Relaxed structures: amorphous SiO2/HfO2 with an oxide layer of 75% Ti and 25% Nd

Each slab has the added oxide between SiO2 below and HfO2 above. Learned potentials melted, quenched and relaxed it. DFT then relaxed only its middle, for up to 12 steps.

A slab (Hf24Nd2O111Si24Ti6), relaxed in r2SCAN:
167
Lattice="10.5 0 0 0 10.5 0 0 0 29" pbc="T T F"
O 4.412 6.795 5.237
O 7.144 5.593 5.338
O 6.762 8.245 5.377
O 9.366 8.758 5.386
O 7.743 0.365 5.571
O 1.712 7.989 5.567
O 9.973 4.476 5.82
O 1.966 5.513 5.773
Si 6.051 6.814 5.752
Si 2.872 6.86 5.958
Si 7.913 9.271 5.966
O 7.751 3.126 6.116
Si 8.308 4.665 6.142
O 5.55 1.588 6.247
Si 0.274 8.526 6.205
Si 7.18 1.645 6.446
Si 0.908 4.649 6.679
O 0.64 10.018 6.696
O 3.124 0.401 6.798
O 1.903 3.441 7.202
Si 4.538 0.977 7.365
O 5.881 6.712 7.364
O 10.245 7.582 7.405
O 8.402 5.485 7.539
O 3.268 7.054 7.536
O 7.734 9.245 7.615
Si 1.796 0.036 7.668
O 4.245 4.676 7.74
O 7.498 1.3 8.024
O 0.429 5.288 8.112
Si 4.544 6.226 8.122
Si 3.195 3.532 8.214
Si 9.655 6.299 8.19
O 5.365 10.351 8.215
O 4.045 2.17 8.323
O 1.057 1.199 8.562
Si 6.973 10.341 8.573
O 2.264 9.379 8.713
O 2.651 3.906 9.676
O 4.866 6.295 9.715
O 9.472 6.622 9.729
O 9.366 0.809 9.907
Si 0.413 1.201 10.022
O 7.019 10.337 10.173
Si 1.983 9.195 10.341
O 1.211 7.792 10.635
O 0.668 2.569 10.831
Si 0.108 6.616 10.909
O 1.066 10.468 10.898
Si 8.431 0.001 10.971
Si 1.716 3.847 10.987
O 0.839 5.208 11.071
O 8.87 8.937 11.059
Si 5.483 6.256 11.218
O 6.904 7.069 11.222
O 3.333 9.378 11.235
Si 8.231 7.709 11.903
O 5.709 4.847 12.011
O 4.315 6.972 12.116
O 9.568 6.784 12.167
O 2.616 3.663 12.28
O 8.571 0.721 12.376
Ti 3.874 9.763 12.954
O 7.745 8.378 13.305
O 0.547 8.812 13.386
O 5.282 0.315 13.485
Nd 10.467 0.605 13.502
Si 3.668 6.833 13.596
O 2.495 0.092 13.75
Ti 5.957 4.636 13.849
O 2.095 6.452 13.763
O 7.398 5.704 13.866
O 0.63 2.724 14.123
O 5.256 2.865 14.203
O 3.906 8.351 14.175
O 4.401 5.566 14.335
Nd 2.833 3.536 14.42
Ti 0.754 7.568 14.488
Si 5.412 1.325 14.784
Si 8.28 8.283 14.799
O 9.431 7.124 15.024
O 9.131 9.634 15.145
O 9.184 4.353 15.523
O 4.026 1.038 15.642
Ti 8.008 5.671 15.627
Ti 10.445 3.133 15.742
Ti 2.621 10.349 15.707
O 6.583 1.154 15.843
O 9.433 1.456 15.795
O 6.502 4.704 15.948
O 7.131 7.928 15.857
O 1.553 8.522 15.897
O 1.451 1.085 16.033
O 1.379 4.339 16.055
Si 9.225 0.041 16.483
O 8.008 10.132 17.48
O 7.999 6.185 17.565
O 10.413 10.132 17.592
O 2.678 6.425 17.736
O 2.652 9.981 17.683
O 0.072 2.892 17.796
O 5.3 2.935 17.819
O 7.818 2.929 17.811
O 0.185 6.455 17.815
O 5.48 9.83 17.818
Hf 6.576 1.275 17.913
O 2.583 2.907 17.895
O 5.451 6.46 17.865
Hf 6.614 8.115 17.883
Hf 1.51 8.062 17.99
Hf 6.601 4.594 18.07
Hf 1.49 4.722 18.084
Hf 1.48 1.25 18.188
Hf 9.28 6.378 19.246
O 8.133 8.182 19.242
Hf 9.184 2.929 19.317
Hf 4.053 6.445 19.328
Hf 4.108 9.908 19.326
Hf 4.008 2.921 19.358
Hf 9.231 9.942 19.364
O 8.101 1.122 19.494
O 2.909 8.207 19.481
O 2.905 1.111 19.619
O 2.912 4.715 19.576
O 8.113 4.698 19.567
O 5.415 1.165 19.719
O 0.149 4.67 19.718
O 0.184 8.299 19.664
O 0.156 1.13 19.757
O 5.405 4.666 19.772
O 5.436 8.178 19.778
O 4.275 2.931 21.439
O 9.529 2.93 21.415
O 4.274 6.43 21.438
O 9.528 6.428 21.415
O 4.274 9.93 21.439
O 9.528 9.929 21.415
O 1.557 2.923 21.624
O 6.802 2.932 21.622
O 1.556 6.425 21.622
O 6.801 6.43 21.623
O 1.557 9.925 21.624
O 6.8 9.931 21.625
Hf 0.443 1.174 21.903
Hf 5.687 1.181 21.92
Hf 0.443 4.674 21.9
Hf 5.687 4.68 21.921
Hf 0.442 8.175 21.9
Hf 5.687 8.179 21.92
Hf 3.022 2.924 23.022
Hf 8.279 2.929 23.003
Hf 3.021 6.424 23.02
Hf 8.279 6.428 23.002
Hf 3.023 9.924 23.022
Hf 8.278 9.929 23.003
O 1.874 1.174 23.443
O 4.317 1.178 23.395
O 7.131 1.182 23.438
O 9.57 1.179 23.37
O 1.875 4.674 23.438
O 4.318 4.678 23.396
O 7.133 4.681 23.439
O 9.573 4.676 23.371
O 1.874 8.174 23.438
O 4.318 8.176 23.395
O 7.133 8.179 23.437
O 9.572 8.18 23.369

A slab (Hf24Nd2O111Si24Ti6), relaxed in r2SCAN:
167
Lattice="10.5 0 0 0 10.5 0 0 0 29" pbc="T T F"
O 4.008 6.889 5.253
O 0.987 2.714 5.391
O 1.86 5.415 5.379
O 1.375 8.033 5.437
O 0.278 0.039 5.583
O 5.607 4.732 5.623
O 6.736 7.254 5.638
Si 2.464 6.873 5.849
O 9.162 8.438 5.791
Si 5.41 6.345 5.947
O 5.872 1.86 5.974
Si 0.933 4.253 6.012
O 9.908 4.815 6.118
Si 0.179 8.973 6.09
Si 1.073 1.298 6.242
O 6.916 9.828 6.236
Si 6.163 3.413 6.44
Si 7.649 8.38 6.428
O 2.594 0.757 6.464
O 7.766 3.491 6.459
Si 6.219 0.589 6.971
Si 8.824 4.387 7.258
O 1.383 4.031 7.542
O 5.21 6.527 7.545
O 2.664 7.051 7.47
O 4.829 0.07 7.667
O 0.377 8.959 7.688
O 0.527 1.597 7.772
Si 3.307 0.58 7.919
O 5.564 3.476 7.941
O 8.032 5.595 7.938
O 7.77 8.082 8.039
O 7.292 1.156 8.083
Si 3.836 6.4 8.396
O 3.392 2.081 8.541
Si 0.557 3.048 8.521
O 9.531 3.603 8.499
O 3.46 4.846 8.519
Si 4.21 3.451 8.805
O 2.446 10.055 8.881
Si 7.919 6.79 9.009
Si 1.144 9.104 9.09
Si 7.226 1.306 9.701
O 1.624 7.671 9.691
O 4.167 7.176 9.756
O 9.183 7.191 9.941
O 5.707 0.802 10.06
O 1.063 2.952 10.07
O 6.829 6.221 10.076
O 8.167 0.114 10.296
O 0.056 9.489 10.251
O 4.466 3.47 10.382
O 7.627 2.592 10.576
O 1.372 5.381 10.782
Si 9.734 8.276 11.014
Si 1.546 6.934 11.124
Si 4.228 7.741 11.263
O 4.412 9.33 11.316
Si 1.272 3.894 11.375
Si 5.203 0.226 11.473
Si 6.485 5.903 11.632
Si 8.102 10.367 11.881
O 2.859 7.274 11.996
O 0.281 7.473 11.955
O 8.624 8.85 12.033
O 4.227 1.343 12.075
O 6.047 4.405 12.091
O 5.413 7.025 12.061
Ti 4.446 3.16 12.175
O 6.559 0.025 12.4
O 2.603 3.721 12.351
Nd 8.238 3.333 12.637
O 0.158 3.753 12.558
O 7.778 6.117 12.6
O 9.072 0.881 12.722
O 4.998 2.874 13.957
Ti 1.578 4.016 14.205
Ti 7.494 6.385 14.45
Ti 9.528 0.672 14.593
O 9.19 7.117 14.691
O 7.796 4.657 14.754
O 5.559 6.641 14.829
O 8.688 2.228 14.933
O 2.086 2.49 14.852
O 3.094 4.871 15
O 8.65 9.693 15.042
O 0.206 4.437 15.27
Hf 4.035 2.874 15.619
O 0.434 0.576 15.672
Si 8.915 8.269 15.8
Ti 4.402 5.914 15.935
O 3.675 0.966 16.158
Hf 9.048 3.816 16.156
O 7.42 7.694 16.196
O 5.311 4.392 16.263
Hf 1.944 1.027 16.951
O 10.04 8.388 16.968
O 3.009 6.581 17.296
O 2.513 3.05 17.449
O 8.254 5.289 17.365
O 7.682 2.678 17.543
O 10.344 2.98 17.629
O 7.537 9.89 17.612
O 2.028 9.584 17.691
O 5.143 2.583 17.803
O 0.37 5.834 17.773
O 5.491 6.298 17.757
Hf 1.346 7.701 17.933
Hf 6.438 8.174 17.946
O 5.04 9.719 17.876
Hf 6.488 4.357 18.075
Hf 6.392 0.94 18.196
Ti 1.159 4.268 18.239
O 2.665 1.05 19.03
Nd 9.306 9.705 19.045
O 7.913 7.604 19.125
Hf 9.155 6.03 19.177
Hf 3.962 6.293 19.246
Hf 9.083 2.606 19.32
Hf 3.743 2.732 19.267
Hf 3.623 9.733 19.276
O 2.63 4.582 19.386
O 2.663 7.873 19.501
O 7.769 1.084 19.575
O 7.888 4.399 19.629
O 0.053 7.721 19.598
O 10.43 1.106 19.7
O 10.494 4.319 19.747
O 5.16 4.463 19.662
O 5.193 7.94 19.725
O 5.079 0.947 19.781
O 4.027 2.677 21.39
O 9.278 2.68 21.378
O 4.027 6.176 21.39
O 9.281 6.182 21.375
O 4.023 9.684 21.39
O 9.277 9.691 21.376
O 1.309 2.681 21.581
O 6.555 2.679 21.584
O 1.31 6.179 21.578
O 6.555 6.182 21.576
O 1.306 9.683 21.583
O 6.553 9.681 21.577
Hf 0.193 0.933 21.863
Hf 5.439 0.93 21.873
Hf 0.195 4.429 21.861
Hf 5.442 4.429 21.87
Hf 0.196 7.931 21.859
Hf 5.441 7.93 21.87
Hf 2.779 2.678 22.976
Hf 8.033 2.679 22.966
Hf 2.778 6.176 22.974
Hf 8.031 6.182 22.96
Hf 2.777 9.68 22.976
Hf 8.03 9.682 22.962
O 9.326 0.933 23.339
O 4.075 4.426 23.346
O 9.326 4.432 23.331
O 4.076 7.929 23.346
O 9.328 7.934 23.328
O 1.631 0.931 23.397
O 4.075 0.929 23.351
O 6.885 0.928 23.395
O 1.631 4.431 23.397
O 6.886 4.434 23.391
O 1.633 7.928 23.392
O 6.887 7.932 23.39

A slab (Hf24Nd2O111Si24Ti6), relaxed in r2SCAN:
167
Lattice="10.5 0 0 0 10.5 0 0 0 29" pbc="T T F"
O 7.545 0.778 5.188
O 10.329 0.141 5.304
O 1.851 8.677 5.416
O 4.796 1.503 5.532
O 2.401 5.958 5.634
O 2.276 0.732 5.682
O 6.737 3.185 5.7
Si 8.825 0.057 5.917
Si 6.364 1.635 5.945
O 4.416 7.71 5.917
O 8.548 8.969 5.912
Si 1.202 10.078 6.01
O 6.147 5.694 6.112
Si 2.773 7.508 6.07
O 2.776 3.269 6.192
Si 3.366 1.736 6.299
O 0.393 4.509 6.648
Si 2.027 4.667 6.602
Si 6.69 4.343 6.813
O 9.346 6.672 6.853
Si 5.548 6.995 6.874
Si 8.456 7.984 7.178
O 8.913 0.657 7.449
O 8.212 4.478 7.355
O 6.854 7.806 7.386
O 6.475 1.238 7.528
Si 9.656 5.201 7.464
O 0.888 9.844 7.6
O 2.497 7.604 7.669
O 3.584 1.217 7.815
O 5.593 3.934 7.955
O 2.55 5.073 8.09
O 4.798 6.534 8.234
Si 7.773 1.135 8.511
O 9.142 8.653 8.482
Si 3.217 6.475 8.58
Si 0.05 9.358 8.902
O 10.115 5.268 9.011
O 8.283 2.514 9.205
Si 3.934 1.145 9.392
Si 5.31 3.666 9.532
O 7.483 0.15 9.735
O 5.26 2.053 9.718
O 0.884 8.337 9.864
O 10.4 0.118 9.952
O 2.683 1.864 10.099
O 2.763 6.646 10.104
O 4.218 10.244 10.142
O 3.953 4.173 10.252
O 6.611 4.237 10.308
O 1.28 3.985 10.362
Si 10.477 4.866 10.508
Si 7.865 3.268 10.566
Si 2.667 3.308 10.811
Si 1.491 7.275 10.911
O 9.073 4.207 11.11
Si 7.515 0.436 11.328
O 0.199 6.283 11.251
Si 10.445 0.321 11.597
O 7.448 2.101 11.661
Si 4.655 9.947 11.711
O 6.257 10.211 11.933
O 0.283 1.872 11.97
O 4.474 8.362 11.957
O 8.874 10.496 12.028
O 2.602 3.106 12.405
O 2.088 7.48 12.382
O 0.806 9.862 12.51
O 3.953 0.29 12.866
Si 1.086 2.883 13.011
O 0.365 4.299 13.068
O 6.559 4.347 13.109
Si 3.522 7.718 13.117
Nd 8.85 5.291 13.388
O 4.294 6.393 13.648
Ti 6.97 2.754 13.828
O 8.764 2.874 14.175
O 5.604 1.675 14.285
O 3.251 8.746 14.328
O 7.088 6.497 14.404
O 1.101 2.254 14.522
Ti 5.503 5.385 14.519
Nd 0.955 9.626 14.728
Hf 4.439 10.399 14.844
O 4.242 4.032 14.995
O 1.059 7.356 15.031
O 5.92 9.146 15.172
O 6.712 3.63 15.542
O 9.671 5.108 15.528
O 9.027 8.084 15.637
Hf 10.116 2.877 15.688
O 2.656 0.114 15.968
Ti 5.153 2.852 15.963
Ti 10.287 6.793 16.011
Hf 7.032 7.767 15.985
O 9.855 1.007 16.285
O 5.636 6.124 16.436
O 5.107 1.012 16.584
O 10.424 3.678 17.634
O 4.902 3.762 17.661
O 7.198 9.036 17.728
O 0.219 6.405 17.792
O 7.832 6.509 17.773
O 0.631 9.175 17.759
O 4.195 9.126 17.91
Hf 2.461 10.329 17.948
O 7.672 1.075 18.036
O 7.708 4.115 18.041
Ti 6.158 5.262 18.045
Hf 9.596 0.259 18.183
Hf 5.819 0.109 18.27
O 0.999 1.181 18.449
Ti 9.27 5.315 18.42
O 3.684 1.173 18.743
O 5.734 6.714 19.192
O 2.413 6.817 19.322
Hf 0.669 7.807 19.345
Hf 7.641 2.612 19.439
Hf 0.587 2.884 19.383
Hf 4.266 2.913 19.443
Hf 7.61 7.939 19.387
Hf 4.036 7.892 19.476
O 5.908 1.598 19.693
O 9.43 1.625 19.693
O 9.276 9.286 19.706
O 2.404 3.722 19.815
O 9.332 6.708 19.754
O 9.437 4.145 19.919
O 5.939 4.157 19.899
O 2.34 9.303 19.859
O 5.917 9.258 19.934
O 0.636 2.902 21.543
O 4.137 2.901 21.541
O 7.639 2.903 21.539
O 0.629 8.153 21.536
O 4.138 8.151 21.536
O 7.648 8.153 21.536
O 0.636 0.18 21.73
O 4.137 0.177 21.732
O 7.639 0.18 21.727
O 0.634 5.427 21.732
O 4.135 5.426 21.733
O 7.636 5.429 21.728
Hf 2.383 4.312 22.026
Hf 5.887 4.313 22.023
Hf 9.384 4.311 22.023
Hf 2.384 9.566 22.019
Hf 5.889 9.564 22.017
Hf 9.387 9.561 22.021
Hf 0.636 1.646 23.125
Hf 4.137 1.648 23.122
Hf 7.639 1.647 23.121
Hf 0.633 6.9 23.12
Hf 4.136 6.899 23.119
Hf 7.638 6.899 23.119
O 2.386 0.5 23.547
O 5.888 0.499 23.546
O 9.386 0.496 23.548
O 2.386 2.942 23.498
O 5.888 2.941 23.494
O 9.382 2.939 23.497
O 9.383 5.747 23.548
O 2.385 5.752 23.548
O 5.887 5.751 23.546
O 2.382 8.192 23.487
O 5.889 8.191 23.488
O 9.387 8.19 23.499

A slab (Hf24Nd2O111Si24Ti6), relaxed in r2SCAN:
167
Lattice="10.5 0 0 0 10.5 0 0 0 29" pbc="T T F"
O 3.939 5.173 5.282
O 6.318 6.711 5.259
O 8.316 8.392 5.437
O 1.421 1.264 5.513
O 9.181 1.003 5.579
O 1.202 4.577 5.577
O 3.978 0.631 5.713
O 5.67 9.144 5.745
O 0.269 9.429 5.713
O 8.992 4.563 5.775
O 10.44 6.802 5.785
O 6.534 1.057 5.938
Si 5.37 5.598 5.95
Si 6.825 8.054 6.02
Si 0.126 0.5 6.096
O 6.305 4.277 6.107
Si 9.786 8.22 6.144
Si 2.709 4.539 6.169
Si 10.389 5.257 6.258
Si 5.329 0.082 6.388
Si 2.78 1.459 6.382
O 3.137 3.019 6.466
Si 7.97 1.132 6.66
Si 7.769 4.099 6.765
O 8.038 2.604 7.295
O 4.993 6.322 7.351
O 2.613 5.385 7.553
O 7.034 8.044 7.649
O 0.086 0.824 7.708
O 9.595 8.329 7.759
O 8.042 10.459 7.772
O 2.591 0.856 7.883
O 10.423 5.112 7.892
O 5.168 0.045 8.011
O 7.86 4.992 8.115
Si 8.206 8.943 8.338
Si 3.793 6.082 8.394
Si 1.27 0.757 8.809
O 3.455 7.648 8.904
Si 9.235 4.966 8.984
O 4.3 2.38 9.112
Si 5.085 0.956 9.362
O 1.716 9.75 9.449
O 1.958 3.809 9.466
O 4.235 5.058 9.596
O 6.53 1.659 9.834
Si 3.562 3.599 9.851
O 8.848 3.567 9.868
O 9.391 6.235 9.913
O 8.185 8.669 9.927
Si 3.126 8.999 9.874
O 0.96 1.625 10.167
O 4.229 10.272 10.17
Si 7.528 2.798 10.59
Si 1.54 3.002 10.836
Si 8.62 7.347 10.782
O 6.622 4.034 11.22
O 3.14 3.007 11.345
O 3.052 8.208 11.298
O 7.31 6.631 11.411
O 8.105 1.863 11.762
O 9.768 7.731 11.85
O 0.714 3.8 11.967
Si 6.559 5.391 12.148
O 5.021 5.844 12.487
Ti 3.583 7.079 12.596
O 2.192 5.894 13.025
Si 1.109 4.703 13.296
Si 8.149 1.666 13.365
O 9.053 0.337 13.637
O 7.197 5.109 13.627
Ti 9.766 7.444 13.611
O 10.26 5.525 13.818
O 8.141 8.033 13.845
O 4.106 8.212 13.821
O 8.962 2.987 13.89
O 6.692 1.584 14.074
O 0.294 8.809 14.28
O 1.621 3.737 14.488
Ti 8.598 4.486 14.838
Si 10.063 10.226 14.753
O 0.602 0.886 15.154
Nd 5.183 4.939 15.317
O 6.291 9.588 15.299
Ti 7.493 8.297 15.557
O 6.095 7.097 15.661
Ti 4.601 8.333 15.657
Hf 5.713 1.091 15.764
O 3.568 6.742 15.847
O 4.478 2.768 15.912
O 7.307 3.82 15.909
O 8.825 6.467 15.869
O 4.037 10.266 15.926
Hf 1.05 2.592 16.03
O 9.14 9.672 15.993
O 9.87 3.665 16.234
Nd 1.529 6.622 16.734
O 7.447 1.187 16.918
O 2.035 4.271 17.35
O 2.24 1.563 17.471
Hf 8.397 2.909 17.513
O 7.538 8.42 17.538
O 2.081 8.747 17.518
O 10 1.438 17.733
O 4.897 4.779 17.666
O 4.809 8.586 17.656
O 4.975 1.309 17.942
Hf 8.648 6.551 17.889
Hf 3.784 3.097 17.959
Hf 8.836 10.1 18
Hf 3.536 10.181 17.95
O 7.697 4.73 18.209
O 10.28 5.517 18.199
O 9.964 8.195 18.254
Hf 6.061 8.397 19.225
Hf 0.927 1.499 19.279
O 7.504 2.387 19.282
Hf 1.176 4.688 19.334
Hf 6.022 5.087 19.313
O 1.753 6.679 19.278
Hf 1.117 8.611 19.308
O 7.274 10.199 19.326
Ti 6.174 1.271 19.469
O 7.368 6.802 19.497
O 2.169 10.355 19.52
O 2.353 3.031 19.57
O 4.982 3.206 19.738
O 10.236 3.21 19.737
O 10.101 10.253 19.71
O 4.868 6.707 19.794
O 4.781 10.084 19.779
O 0.733 1.419 21.411
O 5.984 1.42 21.413
O 0.734 4.928 21.408
O 5.984 4.925 21.412
O 0.735 8.426 21.41
O 5.984 8.426 21.412
O 3.456 1.429 21.606
O 8.706 1.43 21.606
O 3.457 4.928 21.607
O 8.705 4.929 21.605
O 3.456 8.428 21.605
O 8.708 8.427 21.606
Hf 4.571 3.179 21.899
Hf 9.819 3.18 21.895
Hf 4.571 6.68 21.896
Hf 9.822 6.679 21.893
Hf 4.572 10.178 21.895
Hf 9.822 10.179 21.893
Hf 1.986 1.426 22.995
Hf 7.236 1.426 22.997
Hf 1.985 4.928 22.994
Hf 7.236 4.928 22.997
Hf 1.986 8.427 22.995
Hf 7.238 8.427 22.996
O 0.693 3.18 23.364
O 3.134 3.178 23.422
O 5.943 3.178 23.37
O 8.384 3.179 23.422
O 0.692 6.68 23.367
O 3.134 6.678 23.42
O 5.943 6.682 23.368
O 8.385 6.676 23.421
O 0.692 10.178 23.367
O 3.133 10.178 23.419
O 5.944 10.179 23.368
O 8.384 10.177 23.419

A slab (Hf24Nd2O111Si24Ti6), relaxed in r2SCAN:
167
Lattice="10.5 0 0 0 10.5 0 0 0 29" pbc="T T F"
O 1.486 5.811 5.121
O 1.448 0.438 5.415
O 2.027 2.975 5.377
O 0.643 8.482 5.477
O 9.312 0.175 5.795
O 3.98 1.221 5.792
Si 1.259 4.335 5.834
O 10.128 4.132 5.874
O 6.756 0.891 5.958
Si 1.515 7.2 6.03
O 5.111 9.277 6.038
Si 0.287 9.986 6.037
Si 2.407 1.551 6.11
O 3.102 7.544 6.244
Si 5.26 0.381 6.363
Si 8.188 0.898 6.77
Si 4.492 8.036 6.922
O 8.543 2.497 7.096
Si 9.067 4.085 7.129
O 7.865 5.227 7.05
O 5.612 6.841 7.117
O 1.867 4.511 7.337
O 0.76 6.857 7.436
O 2.063 1.444 7.741
O 0.387 9.993 7.66
Si 6.961 6.324 7.916
O 5.217 0.581 7.963
O 8.077 10.421 8.115
Si 0.943 5.465 8.257
O 7.754 7.709 8.349
O 10.018 4.666 8.38
O 4.125 8.691 8.378
Si 0.948 0.635 8.661
Si 7.753 9.172 9.099
Si 4.861 9.972 9.072
O 10.377 1.734 9.194
O 6.408 5.62 9.222
O 1.605 5.764 9.656
O 6.276 9.462 9.679
O 1.461 10.276 9.951
O 3.925 10.277 10.335
O 8.807 9.273 10.351
O 4.096 5.811 10.527
Si 9.983 2.269 10.686
Si 5.723 5.756 10.668
O 8.523 2.997 10.777
Si 2.596 6.278 10.793
Si 2.574 9.614 10.948
O 2.399 7.903 10.961
O 0.696 3.249 11.165
O 6.201 4.386 11.322
O 6.19 7.062 11.477
O 9.929 0.922 11.596
Si 9.055 10.075 11.746
Si 7.265 3.306 11.806
O 6.323 2.007 11.977
O 1.954 5.514 12.129
Si 1.145 4.077 12.497
O 2.389 9.886 12.515
O 7.715 10.462 12.502
O 5.178 10.188 12.81
O 9.745 9.093 12.875
Si 6.38 0.728 12.959
O 7.853 3.808 13.21
O 10.295 4.531 13.218
Ti 5.858 7.466 13.247
O 2.047 3.129 13.439
O 4.115 7.927 13.43
Nd 1.407 7.783 13.493
O 5.876 5.815 13.905
O 7.412 8.238 14.017
Ti 3.833 9.867 14.084
Si 9.077 4.089 14.219
Si 8.89 8.765 14.324
O 6.42 1.211 14.509
O 3.603 1.327 14.643
Si 2.134 2.057 14.698
O 0.951 0.971 14.767
O 10.008 7.775 14.911
O 9.377 2.755 15.046
O 1.296 6.014 15.022
O 2.435 8.988 15.068
O 8.934 5.311 15.257
O 4.252 3.936 15.396
O 8.775 10.008 15.392
Ti 5.341 2.389 15.511
O 4.844 9.415 15.574
Ti 5.768 5.31 15.664
O 6.713 3.598 15.816
O 4.057 6.371 15.911
Hf 9.859 1.147 15.971
O 1.925 2.996 16.037
Hf 2.559 4.986 16.16
Ti 10.203 6.242 16.184
O 6.645 6.742 16.331
Ti 3.533 8.068 16.348
Nd 6.695 9.965 16.948
O 5.578 1.651 17.144
O 2 7.496 17.226
O 0.566 4.993 17.343
O 8.28 1.303 17.543
O 9.298 7.142 17.533
O 0.331 1.367 17.681
O 5.81 4.771 17.802
O 3.047 1.183 18.019
O 3.051 4.485 18.015
O 4.291 8.338 17.999
Hf 7.071 3.012 18.088
O 8.432 4.574 18.097
Hf 1.894 2.716 18.218
Hf 7.248 6.285 18.189
O 7.221 8.32 18.585
O 0.545 9.344 19.049
Hf 2.098 8.069 19.14
O 5.858 10.35 19.171
Hf 10.066 4.995 19.311
Hf 4.415 1.204 19.409
Hf 9.572 1.278 19.355
Hf 4.475 4.783 19.43
Hf 9.434 8.237 19.374
O 5.609 2.925 19.475
O 0.358 3.11 19.52
O 0.55 6.755 19.592
O 5.803 6.429 19.654
Hf 5.321 8.441 19.677
O 8.251 2.678 19.822
O 3.128 2.934 19.946
O 8.531 6.379 19.943
O 3.239 6.507 19.94
O 8.64 10.061 19.923
O 3.356 9.71 19.964
O 9.678 1.2 21.542
O 9.68 4.697 21.546
O 9.683 8.194 21.547
O 4.432 1.19 21.554
O 4.436 4.693 21.552
O 4.436 8.185 21.557
O 1.905 1.185 21.738
O 7.151 1.2 21.746
O 1.905 4.685 21.74
O 1.909 8.184 21.745
O 7.154 8.197 21.749
O 7.153 4.702 21.751
Hf 3.021 2.937 22.031
Hf 8.267 2.95 22.031
Hf 3.023 6.433 22.035
Hf 8.269 6.449 22.035
Hf 3.022 9.936 22.036
Hf 8.266 9.949 22.029
Hf 0.431 1.188 23.126
Hf 5.683 1.195 23.14
Hf 0.433 4.686 23.129
Hf 5.682 4.695 23.142
Hf 0.434 8.186 23.13
Hf 5.684 8.193 23.144
O 4.388 2.945 23.509
O 9.639 2.945 23.502
O 4.386 6.437 23.517
O 9.637 6.444 23.508
O 4.385 9.942 23.515
O 9.636 9.949 23.5
O 1.581 2.934 23.553
O 6.831 2.946 23.561
O 1.578 6.433 23.554
O 6.831 6.449 23.567
O 1.576 9.935 23.553
O 6.828 9.947 23.559
